Relaxed structures: R-3m GeSb2Te4(0001) on R-3m Bi2Te2S(0001)

1 cell of GeSb2Te4(0001) on 1 of Bi2Te2S(0001), with [11-20] along [1-210]; the film is strained by +0.0% and +0.0% in the plane and +0.1% along its normal. The learned potential PET-MAD placed the film on the substrate, for up to three pairs of terminations. DFT then relaxed up to 6 Å on each side of the interface, with the rest of the substrate held and the rest of the film rigid, and the same atoms of each slab alone.

The strained slab of R-3m GeSb2Te4(0001) alone (2 Ge, 4 Sb and 8 Te atoms), relaxed in r2SCAN+rVV10:
14
Lattice="4.2592 0 0 -2.1296 3.6886 0 0 0 38.4" pbc="T T F"
Te -2.062 3.645 6.935
Sb 2.162 1.207 8.635
Te 0.067 2.415 10.635
Ge -2.083 3.656 12.316
Te 2.176 1.197 14.007
Sb 0.046 2.426 16.018
Te -2.083 3.656 17.719
Te 2.176 1.197 20.678
Sb 0.046 2.426 22.38
Te -2.083 3.656 24.39
Ge 2.176 1.197 26.081
Te 0.048 2.429 27.738
Sb -2.078 3.658 29.748
Te 2.178 1.197 31.448
